Relaxed point defects in Si19Te8 (R3c)

Each is one defect in a periodic cell, named by the atoms that it adds and removes. Nearby atoms may have rearranged, and its site needn't be the most stable one. Unless it was free, the lattice is the bulk crystal's, which may come from another functional.

One Si vacancy (Si75Te32), relaxed in r2SCAN:
107
Lattice="7.4274 12.8646 0 7.4274 -12.8646 0 0 17.1528 -12.2787" pbc="T T T"
Si 9.818 20.079 -11.736
Si 7.326 24.328 -11.658
Si 4.837 19.924 -11.615
Si 6.459 18.236 -11.491
Si 5.059 23.759 -11.438
Si 10.548 22.282 -11.292
Si 11.044 12.781 -11.231
Si 5.655 16.023 -11.182
Te 9.136 9.599 -11.117
Si 5.48 9.782 -11.144
Te 3.656 12.93 -11.069
Te 9.28 16.151 -11.047
Si 3.353 15.603 -10.812
Te 2.729 18.708 -10.795
Te 12.072 18.835 -10.787
Si 6.703 7.775 -10.74
Si 12.281 14.772 -10.721
Te 7.364 26.802 -10.742
Si 8.525 18.65 -10.362
Si 4.993 21.745 -10.139
Si 8.81 23.411 -10.096
Te 7.442 4.273 -9.659
Si 9.488 11.743 -9.741
Si 5.467 11.628 -9.622
Si 7.308 15.228 -9.627
Te 7.421 21.369 -9.274
Si 7.458 12.884 -9.245
Si 2.404 15.725 -8.659
Si 7.432 7.253 -8.565
Si 12.286 15.761 -8.582
Si 4.228 5.146 -8.368
Si 9.713 6.71 -8.409
Si 8.245 1.158 -8.235
Si 11.22 8.519 -8.098
Si 1.63 11.789 -8.066
Te 12.877 11.802 -8.064
Si 9.298 18.33 -8.115
Te 3.671 8.712 -8.04
Te 5.519 18.181 -7.989
Te 7.386 9.711 -7.751
Si 10.426 10.728 -7.763
Si 3.98 11.687 -7.725
Te 4.557 14.361 -7.697
Te 10.171 14.508 -7.673
Si 8.183 16.257 -7.65
Si 10.381 4.709 -7.282
Si 5.948 6.205 -7.075
Si 6.403 2.072 -7.015
Si 7.385 -1.949 -6.571
Si 2 7.352 -6.644
Te 7.451 12.85 -6.612
Si 12.755 7.503 -6.543
Te 7.485 4.296 -6.193
Si 7.435 21.433 -6.188
Si 9.771 11.524 -5.647
Si 7.336 15.731 -5.517
Si 6.47 9.602 -5.359
Si 5.065 15.161 -5.293
Te 4.275 11.031 -5.227
Si 10.549 13.695 -5.165
Te 9.127 1.019 -4.969
Si 5.477 1.19 -4.979
Si 11.061 4.201 -5.032
Te 3.667 4.307 -4.981
Si 5.636 7.404 -5.028
Te 9.237 7.599 -4.943
Si 3.348 6.862 -4.693
Si 6.668 -0.837 -4.566
Si 12.316 6.202 -4.572
Te 12.055 10.245 -4.649
Te 7.373 18.22 -4.6
Si 8.49 10.156 -4.194
Si 4.956 13.223 -3.877
Si 8.825 14.821 -3.95
Te 7.557 -4.234 -3.579
Si 9.486 3.146 -3.56
Si 7.292 6.629 -3.48
Si 5.472 3.003 -3.41
Si 7.447 4.287 -3.09
Te 7.411 12.767 -3.134
Si 2.37 7.215 -2.569
Si 9.764 -1.931 -2.531
Si 7.511 -1.324 -2.421
Si 12.274 7.187 -2.432
Si 4.246 -3.417 -2.222
Si 8.27 -7.407 -2.097
Si 9.309 9.751 -1.963
Si 11.119 -0.108 -1.893
Te 3.655 0.119 -1.897
Si 1.679 3.215 -1.92
Te 12.9 3.15 -1.937
Te 5.543 9.605 -1.843
Te 7.412 1.13 -1.606
Si 10.423 2.131 -1.585
Te 4.566 5.829 -1.58
Si 4.031 3.167 -1.508
Te 10.168 5.93 -1.531
Si 8.171 7.689 -1.513
Si 10.369 -3.783 -1.216
Si 6.419 -6.489 -0.891
Si 5.967 -2.338 -0.949
Si 1.982 -1.227 -0.491
Te 7.441 4.277 -0.452
Si 7.479 -10.548 -0.404
Si 12.723 -1.075 -0.408
Te 7.48 -4.269 -0.07
Si 7.403 12.834 -0.008

One interstitial H atom (HSi38Te16), relaxed in r2SCAN with the lattice free:
55
Lattice="-7.4671 4.3282 6.1361 -7.488 -4.3315 -6.159 0.0076 -8.6143 6.1158" pbc="T T T"
Te -7.531 -4.355 -3.535
Si -6.458 -7.486 -2.362
Si -5.144 -1.976 -2.219
Si -10.632 -3.514 -2.081
Si -8.559 -7.191 -1.219
Si -5.048 -3.988 -0.927
Si -8.928 -2.346 -0.854
Si -2.097 -1.149 -0.534
Si -12.981 -1.268 -0.363
Si -7.563 -10.633 -0.319
Te -7.503 -4.388 -0.065
Si -0.053 -0.039 -0.016
Si -9.372 -7.487 1.033
Te -5.562 -7.586 1.142
Si -3.81 -4.354 1.086
Te -5.53 -1.086 1.142
Si -9.198 -1.064 1.158
Te -11.185 -4.25 1.327
Si -3.106 -2.115 1.44
Si -8.366 -9.561 1.616
Si -11.563 -0.961 1.553
Si -9.361 -5.654 2.553
Si -5.338 -5.417 2.609
Si -7.569 -1.977 2.672
Si -7.43 -4.343 2.976
Si -12.66 -5.122 3.488
Si -2.372 -1.38 3.576
Si -7.414 -10.003 3.716
Si -12.313 -1.459 3.725
Si -3.669 -8.706 4.115
Te -11.179 -8.598 4.178
Te -1.821 -5.341 4.214
Te -9.193 1.067 4.183
Si -5.498 1.216 4.242
Si -10.736 -6.039 4.471
Te -10.186 -2.678 4.509
Te -4.667 -2.628 4.506
Te -7.427 -7.548 4.615
Si -4.927 -6.721 4.593
Si -6.703 -0.827 4.588
H -13.744 -5.819 5.155
Te -7.488 -4.337 5.639
Si -9.815 -5.672 6.616
Si -4.908 -5.708 6.726
Si -7.478 -1.299 6.755
Si -4.244 -3.462 6.916
Si -9.764 -1.833 6.896
Si -8.334 -7.434 7.192
Te -12.102 -6.996 7.579
Te -7.433 1.158 7.558
Te -2.804 -6.985 7.674
Si -10.496 -3.843 7.982
Si -5.976 -2.412 8.169
Si -6.437 -6.511 8.332
Te -7.496 -4.257 9.152

One interstitial Na atom (NaSi76Te32), relaxed in r2SCAN with the lattice free:
109
Lattice="7.4742 12.9558 0.0581 7.4574 4.2728 -12.1561 -15.0205 -8.6511 -12.2568" pbc="T T T"
Te -7.603 -4.387 -21.858
Si -5.241 -2.012 -20.548
Si 0.938 5.334 -20.516
Si -3.759 -0.133 -20.337
Te -1.91 3.177 -20.208
Si -5.057 1.859 -19.844
Si -1.219 5.646 -19.524
Si 2.332 8.929 -19.177
Si -2.175 -1.135 -18.803
Si 0.081 2.291 -18.713
Te -7.576 -4.359 -18.384
Si -4.923 2.758 -17.656
Si -4.343 5.025 -17.43
Si -1.978 5.38 -17.257
Si 3.589 8.59 -17.165
Te -5.628 -1.093 -17.147
Te 1.817 5.349 -17.128
Si -0.871 3.313 -16.76
Si 4.249 10.845 -16.807
Te -2.827 1.545 -16.736
Si -6.494 2.016 -16.076
Si -2.067 7.279 -15.811
Si 2.039 7.546 -15.661
Te 7.394 12.871 -15.657
Si -7.757 -2.008 -15.576
Si -0.097 8.572 -15.39
Si 5.147 11.567 -14.739
Si 0.019 2.883 -14.615
Si 2.287 2.3 -14.354
Si 8.485 9.651 -14.358
Si 3.718 4.221 -14.171
Si -3.206 0.711 -14.112
Si -5.559 1.145 -14.063
Te -3.755 4.301 -14.123
Te 5.564 7.547 -14.067
Si -10.899 -6.056 -13.896
Te -10.219 -2.669 -13.859
Te -4.726 -2.7 -13.818
Si -6.69 -0.949 -13.71
Te 0.006 5.356 -13.741
Si 2.496 6.224 -13.704
Si 6.309 10.014 -13.352
Si -1.496 1.993 -13.057
Si 9.85 13.225 -13.021
Si 5.325 3.242 -12.71
Te -0.078 8.575 -12.696
Si 7.572 6.636 -12.605
Si -5.573 3.004 -12.538
Te -0.051 -0.033 -12.236
Si -2.255 7.27 -11.795
Si -7.537 -1.308 -11.544
Si 2.609 7.151 -11.546
Si -9.829 -1.866 -11.411
Te 9.721 9.18 -11.439
Si 3.094 9.443 -11.325
Si -0.867 5.452 -11.228
Te -3.754 0.082 -11.089
Si -1.795 3.251 -11.05
Si 5.43 9.74 -11.109
Te 1.904 3.231 -11.03
Si 11.107 12.883 -10.997
Te -7.473 1.135 -10.771
Te -4.673 5.877 -10.748
Si 6.569 7.627 -10.661
Si 11.812 15.15 -10.706
Si -4.156 3.309 -10.636
Te 4.644 5.896 -10.588
Si -10.453 -3.951 -10.422
Na 7.863 10.625 -10.184
Si -6.044 -2.4 -10.086
Si 1.018 6.351 -10.024
Si 5.356 11.716 -9.604
Si -0.173 2.433 -9.502
Te -0.068 8.597 -9.191
Si -0.106 0.11 -9.087
Si 9.757 12.482 -9.026
Si 12.725 15.912 -8.645
Si -4.937 2.805 -8.474
Si 7.518 7.295 -8.515
Si -5.701 -1.16 -8.066
Te -1.838 5.381 -8.036
Si 1.933 5.49 -7.965
Te 3.76 8.654 -7.982
Si -3.418 -1.713 -7.695
Te -2.805 1.63 -7.669
Si 4.27 4.896 -7.678
Te 2.777 1.628 -7.631
Si 0.281 3.81 -7.602
Te 7.51 9.657 -7.449
Si 6.028 6.371 -6.93
Te -0.114 -0.02 -6.482
Si 1.946 7.362 -6.453
Si -7.536 -4.338 -6.239
Si -2.35 -1.329 -5.605
Si -0.058 2.988 -5.421
Si -2.355 2.493 -5.262
Te 3.74 4.321 -5.02
Si 5.72 7.615 -4.883
Te 0.025 5.438 -4.596
Te 2.781 10.231 -4.588
Si 3.344 7.645 -4.529
Si 6.363 9.895 -4.463
Si -3.148 0.468 -4.273
Si 1.52 1.919 -4.002
Te -0.014 -0.002 -3.099
Si 2.611 7.123 -2.35
Si 1.83 3.158 -1.947
Te 5.651 9.712 -1.867
Si -0.026 0.007 -0.153

One interstitial B atom (BSi76Te32), relaxed in r2SCAN with the lattice free:
109
Lattice="-7.371 12.9335 0.0674 7.4733 -4.1876 12.2042 14.8318 -8.6353 -12.2261" pbc="T T T"
Te 7.444 4.285 -9.6
Si 8.362 1.118 -8.359
Te 11.246 -4.142 -8.06
Si 9.203 -1.082 -8.081
Si 4.446 5.222 -8.124
Si 11.497 -1.576 -7.688
Si 6.283 1.517 -7.246
Si 13.514 -6.605 -6.947
Si 7.513 -1.879 -6.59
Si 9.595 -5.189 -6.422
Si 7.446 -4.205 -6.221
Te 7.464 4.257 -6.081
Si 12.525 -1.373 -5.569
Si 14.071 -3.109 -5.097
Te 3.446 4.437 -5.089
Si 5.504 1.18 -4.998
Si 13.209 -5.332 -4.925
Te 9.42 1.117 -4.907
Si 6.577 -0.915 -4.626
Si 10.87 -5.093 -4.477
Te 10.288 -2.55 -4.533
Si 12.042 0.471 -4.177
Te 7.445 -4.261 -3.557
Si 17.073 -9.664 -3.518
Si 14.89 -6.242 -3.501
Si 14.964 -8.623 -3.147
Si 5.881 2.627 -3.11
Si 7.425 -1.439 -2.507
Si 2.519 7.171 -2.395
Si 0.898 5.448 -2.198
Si -3.169 9.428 -2.135
Si 9.719 -1.82 -2.045
Si 1.764 3.229 -1.956
Te 13.157 -3.235 -1.915
Si 11.281 0.002 -1.945
Te 3.734 0.061 -1.915
Te 7.5 1.093 -1.648
Si 4.143 3.285 -1.551
Te 4.702 5.916 -1.567
Te 17.622 -6.878 -1.547
Si 15.552 -5.024 -1.542
Si 10.65 2.247 -1.488
Si 5.814 -2.255 -1.002
Si 9.867 -3.967 -0.942
Si -0.941 6.318 -0.919
Si 12.882 -1.065 -0.53
Si -5.402 11.707 -0.458
Si 0.1 2.349 -0.429
Te 7.536 4.297 -0.415
Te -0.009 8.649 -0.015
Si 14.805 -5.518 0.632
Si 5.018 2.891 0.62
Si 9.891 2.947 0.656
Si 12.544 -6.182 0.821
Si 6.518 1.08 0.751
Si 18.014 -7.726 0.902
Te 9.381 -1.085 0.991
Si 11.052 -4.318 1.106
Si 5.597 -1.091 1.061
Si -1.916 5.468 1.107
Te 1.795 5.392 1.177
Te -3.698 8.739 1.182
Si 11.958 -2.078 1.425
Si 3.277 -1.054 1.447
Te 19.558 -11.113 1.532
Te 14.825 -3.076 1.454
Te 2.838 1.645 1.469
Si -0.684 3.48 1.547
Si 8.596 1.276 1.871
Si 16.33 -6.515 2.111
Si 5.105 4.708 2.155
Si 9.45 -5.408 2.534
Si -2.036 7.343 2.563
Si 6.628 -2.164 2.934
Te 14.936 -8.54 2.962
Si -0.05 8.526 3.017
Si 12.438 -1.237 3.598
Si 0.152 2.992 3.713
Si -4.993 11.577 3.654
B 8.334 0.882 3.847
Si 2.42 2.413 3.931
Te 12.978 -5.169 4.208
Te 6.054 1.305 4.168
Si 3.883 4.305 4.178
Te 10.199 -2.544 4.448
Si 8.064 -1.006 4.399
Te 0.11 5.436 4.605
Si 2.601 6.305 4.599
Te -2.808 10.257 4.554
Si 9.833 1.414 5.037
Si 2.407 0.382 5.199
Si 5.501 3.371 5.687
Te 0.027 8.638 5.664
Si 9.974 -5.588 6.659
Si 7.437 -1.207 6.678
Si 10.627 -3.321 6.929
Si 5.188 -1.806 6.872
Si 3.719 0.034 7.163
Te 2.045 3.234 7.275
Te 12.101 -6.886 7.53
Te 7.407 1.253 7.569
Si 4.775 2.118 7.605
Si 8.979 -2.155 8.181
Si 1.068 6.511 8.298
Te 7.407 -4.154 9.04
Si 4.924 2.987 9.796
Te 5.587 -0.984 10.282
Si 1.974 5.612 10.311
Si 0.082 8.733 12.151

One interstitial C atom (CSi76Te32), relaxed in r2SCAN with the lattice free:
109
Lattice="-7.5171 12.8459 0.1419 7.5192 12.8472 0.0498 -14.9611 -8.6571 -12.2436" pbc="T T T"
Si -12.568 7.145 -11.66
Si -17.593 6.979 -11.48
Si -15.044 11.427 -11.48
Si -15.964 5.308 -11.333
Si -11.843 9.348 -11.163
Si -17.31 10.818 -11.221
Si -11.257 -0.127 -11.145
Si -16.811 3.1 -11.093
Te -13.134 3.206 -11.014
Te -13.159 -3.239 -10.933
Si -9.519 9.725 -10.911
Te -11.27 12.904 -10.926
Si -10.009 1.871 -10.684
Si -19.137 2.788 -10.684
Te -19.722 5.776 -10.659
Te -10.35 5.843 -10.641
Si -8.448 7.62 -10.558
Te -15.016 13.888 -10.584
Si -13.856 5.74 -10.27
Si -17.38 8.776 -9.974
Si -13.557 10.474 -9.936
Te -7.463 4.237 -9.659
Si -12.851 -1.036 -9.606
Si -15.133 2.326 -9.572
Si -9.501 11.585 -9.425
Si -14.984 -0.023 -9.166
Te -14.947 8.423 -9.126
Si -10.091 2.779 -8.509
Si -7.477 7.222 -8.463
Si -12.561 15.628 -8.469
Si -5.177 6.624 -8.36
Si -6.611 1.072 -8.228
Si -10.733 5.015 -8.155
Te -9.412 -1.151 -8.018
Si -13.096 5.413 -8.005
Si -3.594 8.406 -8.039
Si -13.269 11.7 -7.895
Te -9.312 18.099 -7.916
Te -11.266 8.614 -7.844
Te -12.255 1.61 -7.72
Si -4.341 10.652 -7.685
Si -14.647 3.658 -7.636
Te -7.501 9.65 -7.62
Te -10.374 14.359 -7.566
Si -10.908 11.695 -7.493
Si -4.971 4.583 -7.087
Si -8.469 1.96 -7.017
Si -9.029 6.235 -6.994
Si -7.371 -2.052 -6.508
Si -12.992 7.258 -6.486
Si -2.019 7.365 -6.524
Te -7.442 12.785 -6.497
Te -7.461 4.254 -6.129
Si -14.987 8.448 -6.005
Si -5.042 11.401 -5.571
Si -7.608 15.787 -5.42
Si -10.131 11.293 -5.315
Si -4.25 13.599 -5.299
Si -8.496 9.601 -5.231
Si -9.86 15.137 -5.154
Si -3.787 4.171 -5.026
Te -5.735 1.015 -4.925
Si -9.354 7.386 -4.911
Si -1.895 13.956 -4.937
Te -3.714 17.105 -4.927
Te -5.624 7.532 -4.836
Te -2.793 10.171 -4.57
Si -0.753 11.913 -4.551
Si -2.445 6.097 -4.547
Te -12.268 10.101 -4.514
Si -4.15 19.619 -4.493
Te -7.52 18.107 -4.326
Si -6.392 10.04 -4.154
Si -5.958 14.728 -4.138
Si -9.942 13.136 -3.857
Si -5.333 3.138 -3.545
Si -7.625 6.614 -3.417
Te 0.054 8.455 -3.436
Si -7.335 4.269 -3.053
Si -1.493 15.462 -3.106
Te -7.48 12.837 -3.043
Si -2.536 7.158 -2.411
Si 0.004 11.426 -2.384
Si -5.166 19.87 -2.306
Si 2.32 10.983 -2.231
Si -3.238 9.398 -2.123
Si -5.178 15.566 -2.125
Te -2.09 3.28 -1.923
Si -5.613 9.748 -1.89
Si 3.827 12.813 -1.93
Te -4.024 13.091 -1.763
Te -1.933 22.477 -1.709
Te -4.711 5.958 -1.478
Te 0.015 13.906 -1.509
Si 3.131 15.048 -1.526
Si -3.051 16.186 -1.496
Te -2.773 18.751 -1.462
Si -6.713 7.658 -1.437
Si 1.028 5.349 -1.196
Si 3.058 8.957 -1.179
C -6.396 16.379 -1.111
Si -1.505 10.463 -0.841
Si -1.094 6.345 -0.737
Si -0.129 2.556 -0.392
Si -5.619 11.63 -0.367
Si 5.385 11.838 -0.402
Te 0.074 17.111 -0.368
Si -0.05 0.134 -0.123
Te 0.017 8.583 0.031

One interstitial O atom (OSi76Te32), relaxed in r2SCAN with the lattice free:
109
Lattice="7.4645 -12.9093 -0.0531 7.3965 -4.2918 12.2175 -14.8721 -8.6239 -12.1837" pbc="T T T"
Si -9.377 -15.997 -11.078
Te -11.234 -12.829 -11.087
Si -7.981 -17.905 -10.707
Si -9.529 -14.126 -9.575
Si -7.557 -12.925 -9.117
Si -12.504 -10.017 -8.618
Si -7.399 -18.57 -8.528
Si -5.112 -19.095 -8.4
Si -3.605 -17.287 -8.09
Te -9.337 -7.587 -7.948
Te -7.449 -16.124 -7.668
Te -10.327 -11.366 -7.66
Si -4.428 -15.116 -7.65
Si -4.419 -21.095 -7.301
Si -2.071 -18.316 -6.565
Te -7.458 -12.936 -6.517
Si -4.973 -14.327 -5.512
Si -7.534 -10.008 -5.485
Si -9.804 -10.576 -5.245
Si -4.306 -12.08 -5.112
Si -3.793 -21.6 -5.038
Si -1.943 -11.692 -4.991
Te -3.754 -8.543 -4.988
Te -5.579 -18.245 -4.905
Si -2.545 -19.596 -4.581
Te -2.752 -15.538 -4.618
Si -0.707 -13.702 -4.607
Te -7.506 -7.53 -4.577
Si -6.331 -15.743 -4.191
Si -6.037 -10.922 -3.924
Te 0.053 -17.222 -3.572
Si -1.982 -9.839 -3.463
Te -7.437 -12.959 -3.093
Si -5.081 -5.679 -2.586
Si -2.589 -18.615 -2.435
Si 2.314 -14.726 -2.377
Si 0.02 -14.215 -2.429
Si -3.192 -16.352 -2.19
Si 0.841 -20.332 -2.136
Si 3.823 -12.924 -2.038
Te -1.956 -22.58 -1.929
Si -5.557 -16.041 -1.942
Te -3.769 -12.778 -1.894
Si -5.761 -9.657 -1.903
Te -1.862 -3.201 -1.891
Si 3.069 -10.714 -1.657
Te -0.005 -11.772 -1.618
Te -2.868 -7.052 -1.607
Si -3.397 -9.722 -1.522
Si 3.062 -16.722 -1.349
Si -1.013 -19.416 -0.896
Si -1.455 -15.291 -0.928
Si -5.461 -14.12 -0.502
Si 5.371 -13.891 -0.484
Te 0.036 -8.621 -0.484
Si 0.064 -23.446 -0.434
Te 0.071 -17.205 -0.067
Si -7.454 -12.887 -0.031
Si 2.459 -10.028 0.516
Si -0.062 -5.713 0.59
Si -2.593 -10.112 0.657
Si 3.859 -17.181 0.821
Si -0.981 -11.825 0.766
Si -2.321 -6.285 0.796
Si 3.141 -7.81 0.999
Si -1.797 -14.04 1.09
Te 1.691 -20.536 1.157
Te 1.84 -13.967 1.179
Te 4.699 -11.223 1.43
Si 5.009 -15.219 1.455
Si -4.109 -14.456 1.461
Te -4.712 -11.33 1.479
Te -0.008 -3.216 1.513
Si 1.119 -11.471 1.846
O 2.692 -17.412 1.933
Si -2.44 -8.282 2.142
Si 1.407 -6.624 2.168
Te 7.489 -12.899 2.529
Si -0.152 -14.867 2.637
Si 1.772 -18.511 2.726
Te -0.009 -8.659 2.981
Si 4.816 -14.326 3.64
Si 4.233 -12.053 3.835
Si 8.275 -16.027 3.998
Si 1.87 -11.738 4.112
Te 5.408 -18.29 4.166
Te 3.664 -8.473 4.174
Si 1.633 -5.361 4.203
Te 2.709 -15.575 4.594
Si 0.749 -13.811 4.601
Si 3.988 -5.43 4.577
Si 5.944 -10.972 5.132
Si 6.397 -15.119 5.185
Si 7.444 -19.164 5.647
Si 1.971 -9.826 5.561
Te 7.477 -12.89 6.001
Si -0.038 -8.618 6.051
Si 4.841 -5.793 6.738
Si 6.447 -7.507 6.898
Te 9.138 -16.156 7.22
Si 5.633 -9.729 7.168
Si 3.329 -10.202 7.515
Te 2.694 -6.989 7.525
Si 5.001 -3.972 8.221
Si 9.47 -14.011 8.604
Si 7.294 -10.537 8.71
Si 7.421 -12.884 9.098
Te 10.18 -11.267 10.672
Si 8.215 -9.512 10.682
